Relaxed surfaces of Fe3Ni5Si (P4/mmm)

Miller indices refer to the conventional cell with roughly a = 3.6 Å, c = 16.3 Å. A slab's termination, or an adsorbate's site, needn't be the most stable one. Unless it was free, the lattice is the bulk crystal's, which may come from another functional.

A (001) slab (12 Fe, 20 Ni and 4 Si atoms, net moment 43.9 μB), relaxed in r2SCAN with the first 18 atoms held:
36
Lattice="5.0614 0 0 0 5.0614 0 0 0 30.3106" pbc="T T F"
Ni 1.265 1.265 11.99
Ni 3.796 1.265 11.99
Ni 1.265 3.796 11.99
Ni 3.796 3.796 11.99
Fe 0 0 13.73
Fe 2.531 2.531 13.73
Fe 2.531 0 13.753
Fe 0 2.531 13.753
Ni 1.265 1.265 15.526
Ni 3.796 1.265 15.526
Ni 1.265 3.796 15.526
Ni 3.796 3.796 15.526
Si 0 0 16.91
Si 2.531 2.531 16.91
Ni 1.265 1.265 18.302
Ni 3.796 1.265 18.302
Ni 1.265 3.796 18.302
Ni 3.796 3.796 18.302
Si 0 0 7.262
Ni 1.308 1.308 8.497
Ni 3.754 1.308 8.497
Ni 1.308 3.754 8.497
Ni 3.754 3.754 8.497
Fe 0 0 10.198
Fe 2.531 0 10.226
Fe 0 2.531 10.226
Fe 2.531 2.531 10.299
Fe 0 0 20.027
Fe 2.531 0 20.079
Fe 0 2.531 20.079
Fe 2.531 2.531 20.131
Ni 1.223 1.223 21.812
Ni 3.838 1.223 21.812
Ni 1.223 3.838 21.812
Ni 3.838 3.838 21.812
Si 2.531 2.531 23.059

A (001) slab (6 Fe, 10 Ni and 2 Si atoms, net moment 22 μB), relaxed in r2SCAN with the first 7 atoms held:
18
Lattice="3.5789 0 0 0 3.5789 0 0 0 28.9262" pbc="T T F"
Fe 0 0 12.346
Fe 1.789 1.789 12.369
Ni 1.789 0 14.141
Ni 0 1.789 14.141
Si 0 0 15.526
Ni 1.789 0 16.918
Ni 0 1.789 16.918
Ni 1.789 0 7.173
Ni 0 1.789 7.173
Fe 0 0 8.842
Fe 1.789 1.789 8.844
Ni 1.789 0 10.608
Ni 0 1.789 10.608
Fe 0 0 18.668
Fe 1.789 1.789 18.704
Ni 1.789 0 20.469
Ni 0 1.789 20.469
Si 0 0 21.799

A (100) slab (18 Fe, 30 Ni and 6 Si atoms, net moment 66.9 μB), relaxed in r2SCAN with the first 18 atoms held:
54
Lattice="3.5789 0 0 0 16.1706 0 0 0 23.0874" pbc="T T F"
Fe 0 0 10.649
Ni 1.789 1.773 10.649
Si 0 3.165 10.649
Ni 1.789 4.55 10.649
Fe 0 6.345 10.649
Ni 1.789 8.085 10.649
Fe 0 9.825 10.649
Ni 1.789 11.621 10.649
Si 0 13.005 10.649
Ni 1.789 14.398 10.649
Fe 1.789 0 12.438
Ni 0 1.773 12.438
Ni 0 4.55 12.438
Fe 1.789 6.322 12.438
Ni 0 8.085 12.438
Fe 1.789 9.848 12.438
Ni 0 11.621 12.438
Ni 0 14.398 12.438
Si 0 3.162 6.929
Si 0 13.009 6.929
Fe 0 0 7.111
Fe 0 6.396 7.069
Fe 0 9.775 7.069
Ni 1.789 1.837 7.174
Ni 1.789 4.489 7.163
Ni 1.789 8.085 7.194
Ni 1.789 11.682 7.163
Ni 1.789 14.333 7.174
Ni 0 4.531 8.844
Ni 0 11.64 8.844
Fe 1.789 0 8.861
Ni 0 1.795 8.853
Fe 1.789 6.3 8.873
Ni 0 8.085 8.883
Fe 1.789 9.87 8.873
Ni 0 14.375 8.853
Fe 0 0 14.191
Ni 1.789 1.801 14.235
Fe 0 6.346 14.197
Ni 1.789 8.085 14.194
Fe 0 9.825 14.197
Ni 1.789 14.37 14.235
Si 0 3.184 14.275
Ni 1.789 4.561 14.261
Ni 1.789 11.609 14.261
Si 0 12.986 14.275
Fe 1.789 0 15.88
Ni 0 8.085 15.917
Ni 0 1.696 15.972
Ni 0 4.682 15.987
Fe 1.789 6.383 15.962
Fe 1.789 9.788 15.962
Ni 0 11.489 15.987
Ni 0 14.474 15.972

A (102) slab (24 Fe, 40 Ni and 8 Si atoms, net moment 88.8 μB), relaxed in r2SCAN with the first 26 atoms held:
72
Lattice="3.5789 0 0 0 17.684 0 0 0 27.0254" pbc="T T F"
Fe 1.789 5.057 11.265
Ni 0 13.89 11.261
Si 0 1.446 11.624
Ni 1.789 10.626 11.774
Ni 0 6.669 11.979
Fe 1.789 15.511 11.979
Ni 1.789 2.712 12.184
Si 0 11.892 12.334
Fe 1.789 8.281 12.693
Ni 0 17.132 12.697
Fe 0 4.354 12.911
Ni 1.789 13.165 12.898
Ni 0 9.902 13.41
Ni 1.789 5.945 13.615
Fe 0 14.787 13.615
Ni 0 1.987 13.821
Fe 0 7.536 14.32
Ni 1.789 16.408 14.333
Fe 1.789 3.608 14.538
Ni 0 12.441 14.534
Si 0 17.681 14.896
Ni 1.789 9.178 15.046
Ni 0 5.22 15.252
Fe 1.789 14.062 15.252
Ni 1.789 1.263 15.457
Si 0 10.444 15.607
Fe 0 0.226 7.218
Ni 1.789 8.979 7.244
Ni 0 5.189 7.45
Fe 0 10.489 7.879
Ni 1.789 1.67 7.962
Fe 1.789 6.658 7.971
Ni 0 15.553 8.071
Si 0 2.988 8.152
Ni 1.789 12.068 8.621
Ni 0 8.137 8.69
Fe 1.789 17.001 8.741
Ni 1.789 4.168 8.835
Si 0 13.378 8.906
Ni 0 0.954 9.454
Fe 1.789 9.756 9.482
Ni 1.789 14.588 9.551
Fe 0 5.815 9.694
Ni 0 11.403 10.162
Ni 1.789 7.393 10.336
Fe 0 16.247 10.373
Ni 0 3.415 10.488
Ni 1.789 0.189 11.075
Fe 0 8.995 11.057
Fe 1.789 6.867 15.949
Ni 0 15.711 16.031
Fe 0 2.88 16.167
Ni 1.789 11.704 16.182
Ni 0 8.455 16.719
Fe 0 13.314 16.839
Ni 1.789 4.505 16.884
Ni 0 0.495 17.081
Fe 0 6.041 17.524
Ni 1.789 14.975 17.68
Fe 1.789 2.168 17.809
Ni 0 10.926 17.83
Ni 1.789 7.645 18.367
Si 0 16.16 18.369
Ni 0 3.719 18.474
Fe 1.789 12.45 18.55
Ni 1.789 17.495 18.594
Si 0 8.855 19.016
Ni 0 13.945 19.059
Ni 1.789 10.135 19.249
Fe 0 1.356 19.284
Fe 1.789 5.098 19.262
Ni 0 6.621 19.736

A (103) slab (24 Fe, 40 Ni and 8 Si atoms, net moment 88.6 μB), relaxed in r2SCAN with the first 30 atoms held:
72
Lattice="3.5789 0 0 0 19.4105 0 0 0 25.6013" pbc="T T F"
Fe 0 5.286 10.58
Ni 0 14.964 10.562
Fe 1.789 9.194 11.027
Ni 1.789 18.908 11.032
Ni 0 2.8 11.077
Si 0 12.814 11.282
Ni 1.789 6.736 11.542
Fe 1.789 16.441 11.542
Si 0 0.657 11.802
Ni 0 10.671 12.007
Fe 1.789 4.277 12.058
Ni 1.789 13.974 12.052
Fe 0 8.185 12.505
Ni 0 17.918 12.523
Ni 1.789 1.811 12.568
Ni 0 5.746 13.033
Fe 0 15.451 13.033
Ni 1.789 9.681 13.498
Ni 0 12.984 13.543
Fe 0 3.306 13.561
Fe 1.789 7.215 14.008
Ni 1.789 16.928 14.014
Ni 0 0.821 14.059
Si 0 10.835 14.264
Ni 1.789 4.756 14.524
Fe 1.789 14.461 14.524
Si 0 18.088 14.784
Fe 1.789 2.298 15.04
Ni 0 8.691 14.989
Ni 1.789 11.994 15.034
Fe 0 0.146 7.232
Ni 0 9.805 7.279
Fe 0 7.366 7.688
Ni 1.789 13.623 7.711
Ni 0 17.101 7.697
Fe 1.789 11.229 8.11
Ni 1.789 1.451 8.187
Ni 0 4.943 8.193
Si 0 14.829 8.212
Ni 1.789 8.719 8.544
Fe 1.789 18.433 8.591
Si 0 2.685 8.688
Ni 0 12.642 9.012
Ni 1.789 15.95 9.02
Fe 1.789 6.263 9.088
Ni 1.789 3.763 9.518
Ni 0 0.515 9.578
Fe 0 10.171 9.601
Ni 0 7.722 10.054
Fe 0 17.43 10.084
Ni 1.789 11.669 10.535
Fe 0 6.214 15.451
Ni 0 15.949 15.538
Ni 1.789 19.244 15.54
Ni 0 3.771 15.988
Fe 0 13.464 15.951
Ni 1.789 7.688 16.527
Ni 0 10.981 16.533
Fe 0 1.343 16.552
Fe 1.789 5.209 16.986
Ni 1.789 14.935 17.03
Ni 0 18.278 17.056
Si 0 8.795 17.333
Ni 1.789 2.761 17.449
Fe 1.789 12.369 17.498
Ni 1.789 9.988 17.845
Fe 1.789 0.304 17.914
Ni 0 6.522 17.852
Si 0 16.045 17.874
Fe 0 4.022 18.345
Ni 0 13.763 18.264
Ni 1.789 17.268 18.303

A (113) slab (30 Fe, 50 Ni and 10 Si atoms, net moment 111.5 μB), relaxed in r2SCAN:
90
Lattice="5.0614 0 0 2.5307 17.8642 0 0 0 25.1944" pbc="T T F"
Si 5.061 2.837 7.143
Ni 3.869 12.127 7.362
Ni 6.253 12.127 7.362
Ni 1.236 1.044 7.617
Ni 3.825 1.044 7.617
Fe 5.061 10.044 7.726
Fe 2.531 10.077 7.67
Fe 5.061 16.818 7.946
Fe 2.531 16.781 7.995
Ni 1.272 7.966 8.135
Ni 3.79 7.966 8.135
Fe 5.061 5.864 8.411
Ni 3.845 14.71 8.363
Ni 6.278 14.71 8.363
Fe 2.531 5.858 8.453
Ni 1.272 3.71 8.721
Ni 3.79 3.71 8.721
Si 2.531 12.944 8.942
Si 2.531 1.853 9.235
Ni 3.786 11.086 9.581
Ni 6.337 11.086 9.581
Ni 3.808 17.843 9.845
Ni 6.315 17.843 9.845
Fe 2.531 8.932 10.007
Fe 5.061 8.914 10.007
Ni 1.263 6.787 10.348
Ni 3.799 6.787 10.348
Fe 2.531 15.658 10.271
Fe 5.061 15.674 10.284
Fe 5.061 4.643 10.686
Fe 2.531 4.665 10.718
Ni 3.798 13.538 10.713
Ni 6.325 13.538 10.713
Ni 1.269 2.493 11.002
Ni 3.793 2.493 11.002
Si 5.061 11.769 11.327
Si 5.061 0.701 11.569
Ni 3.794 9.992 11.892
Ni 6.329 9.992 11.892
Ni 3.792 16.772 12.145
Ni 6.331 16.772 12.145
Fe 2.531 7.831 12.259
Fe 5.061 7.853 12.269
Ni 1.265 5.706 12.597
Ni 3.796 5.706 12.597
Fe 2.531 14.638 12.597
Fe 5.061 14.638 12.597
Fe 2.531 3.558 12.925
Fe 5.061 3.58 12.936
Ni 3.792 12.504 13.05
Ni 6.331 12.504 13.05
Ni 1.264 1.419 13.302
Ni 3.798 1.419 13.302
Si 2.531 10.71 13.625
Si 5.061 17.506 13.868
Ni 3.799 8.918 14.193
Ni 6.323 8.918 14.193
Fe 5.061 6.746 14.476
Fe 2.531 6.768 14.508
Ni 3.798 15.737 14.481
Ni 6.325 15.737 14.481
Ni 1.268 4.624 14.846
Ni 3.793 4.624 14.846
Fe 2.531 13.617 14.924
Fe 5.061 13.601 14.911
Fe 2.531 2.497 15.188
Fe 5.061 2.479 15.188
Ni 3.808 11.433 15.349
Ni 6.315 11.433 15.349
Ni 1.255 0.325 15.614
Ni 3.807 0.325 15.614
Si 5.061 9.558 15.959
Si 2.531 16.331 16.252
Ni 1.259 7.701 16.473
Ni 3.803 7.701 16.473
Fe 5.061 5.553 16.742
Fe 2.531 5.547 16.783
Ni 3.845 14.565 16.832
Ni 6.278 14.565 16.832
Ni 1.259 3.445 17.059
Ni 3.802 3.445 17.059
Fe 2.531 12.494 17.199
Fe 5.061 12.457 17.249
Fe 5.061 1.334 17.524
Fe 2.531 1.367 17.469
Ni 3.767 10.367 17.578
Ni 6.356 10.367 17.578
Ni 3.869 17.149 17.832
Ni 6.253 17.149 17.832
Si 2.531 8.574 18.051
